Relaxed structures: R-3m MgAl2Se4(0001) on Fdd2 Sr3P4(010)

10 cells of MgAl2Se4(0001) on 3 of Sr3P4(010), with [2-1-10] along [101]; the film is strained by +1.0% and −4.8% in the plane and +1.4% along its normal. The learned potential PET-MAD placed the film on the substrate, for up to three pairs of terminations. DFT then relaxed up to 6 Å on each side of the interface, with the rest of the substrate held and the rest of the film rigid, and the same atoms of each slab alone.

The strained slab of R-3m MgAl2Se4(0001) alone (40 Al, 20 Mg and 80 Se atoms), relaxed in r2SCAN+rVV10:
140
Lattice="2.9185 7.1356 0 -14.5926 7.1356 0 0 0 35.84" pbc="T T F"
Se -1.585 1.082 6.576
Se -3.92 3.936 6.576
Se -0.127 4.65 6.577
Se -10.05 6.077 6.577
Se -6.256 6.791 6.577
Se -2.461 7.505 6.576
Se -12.385 8.931 6.575
Se -8.591 9.645 6.576
Se -4.795 10.358 6.577
Se -10.924 12.499 6.576
Al 0.14 2.488 7.668
Al -5.987 4.629 7.668
Al -2.194 5.342 7.668
Al 1.6 6.056 7.667
Al -12.117 6.77 7.668
Al -8.323 7.483 7.668
Al -4.529 8.196 7.668
Al -0.734 8.91 7.668
Al -10.659 10.336 7.668
Al -6.864 11.05 7.668
Se 0.019 2.406 9.944
Se -6.109 4.547 9.943
Se -2.316 5.26 9.943
Se 1.479 5.974 9.943
Se -12.239 6.688 9.944
Se -8.444 7.401 9.943
Se -4.65 8.114 9.944
Se -0.856 8.828 9.944
Se -10.779 10.255 9.944
Se -6.985 10.969 9.943
Mg -1.699 1.009 11.4
Mg -4.033 3.864 11.4
Mg -0.239 4.577 11.4
Mg -10.162 6.004 11.4
Mg -6.368 6.718 11.4
Mg -2.574 7.431 11.4
Mg -12.497 8.858 11.4
Mg -8.703 9.572 11.4
Mg -4.909 10.286 11.4
Mg -11.038 12.426 11.4
Se -1.952 3.184 12.858
Se -8.081 5.325 12.858
Se -4.287 6.038 12.858
Se -0.493 6.752 12.858
Se -14.21 7.465 12.858
Se -10.416 8.179 12.858
Se -6.622 8.893 12.858
Se -2.828 9.606 12.858
Se -12.751 11.033 12.858
Se -8.957 11.747 12.858
Al -2.009 3.139 15.14
Al -8.138 5.28 15.14
Al -4.344 5.993 15.14
Al -0.55 6.707 15.14
Al -14.267 7.42 15.14
Al -10.473 8.134 15.14
Al -6.678 8.847 15.14
Al -2.884 9.561 15.14
Al -12.807 10.988 15.14
Al -9.013 11.702 15.14
Se -1.743 0.975 16.227
Se -4.078 3.829 16.227
Se -0.284 4.542 16.227
Se -10.207 5.969 16.227
Se -6.413 6.683 16.227
Se -2.619 7.397 16.227
Se -12.542 8.824 16.227
Se -8.748 9.537 16.227
Se -4.954 10.251 16.227
Se -11.083 12.392 16.227
Se -1.95 3.187 19.612
Se -8.079 5.328 19.612
Se -4.285 6.041 19.612
Se -0.491 6.755 19.612
Se -14.208 7.468 19.612
Se -10.414 8.182 19.612
Se -6.62 8.896 19.612
Se -2.826 9.609 19.612
Se -12.749 11.036 19.612
Se -8.955 11.75 19.612
Al -1.685 1.024 20.699
Al -4.02 3.878 20.699
Al -0.226 4.591 20.699
Al -10.149 6.018 20.699
Al -6.355 6.732 20.699
Al -2.56 7.446 20.699
Al -12.483 8.873 20.699
Al -8.689 9.586 20.699
Al -4.895 10.3 20.699
Al -11.024 12.44 20.699
Se -1.736 0.976 22.981
Se -4.071 3.83 22.981
Se -0.277 4.543 22.981
Se -10.2 5.971 22.981
Se -6.406 6.684 22.981
Se -2.612 7.398 22.981
Se -12.535 8.825 22.981
Se -8.741 9.538 22.981
Se -4.947 10.252 22.981
Se -11.076 12.393 22.981
Mg -1.99 3.15 24.438
Mg -8.119 5.291 24.438
Mg -4.325 6.004 24.438
Mg -0.531 6.718 24.438
Mg -14.248 7.431 24.438
Mg -10.454 8.145 24.438
Mg -6.66 8.858 24.438
Mg -2.866 9.572 24.438
Mg -12.789 10.999 24.438
Mg -8.995 11.713 24.438
Se 0.085 2.467 25.896
Se -6.044 4.607 25.896
Se -2.25 5.321 25.896
Se 1.544 6.034 25.896
Se -12.173 6.748 25.896
Se -8.379 7.462 25.896
Se -4.585 8.175 25.896
Se -0.79 8.889 25.896
Se -10.713 10.316 25.896
Se -6.919 11.029 25.896
Al -0.034 2.386 28.173
Al -6.163 4.527 28.173
Al -2.369 5.24 28.173
Al 1.425 5.954 28.173
Al -12.292 6.668 28.173
Al -8.498 7.381 28.173
Al -4.704 8.095 28.173
Al -0.91 8.808 28.173
Al -10.833 10.235 28.173
Al -7.039 10.949 28.173
Se -2.102 3.078 29.265
Se -8.231 5.219 29.265
Se -4.437 5.932 29.265
Se -0.642 6.646 29.265
Se -14.36 7.359 29.265
Se -10.565 8.073 29.265
Se -6.771 8.787 29.265
Se -2.977 9.5 29.265
Se -12.9 10.927 29.265
Se -9.106 11.641 29.265
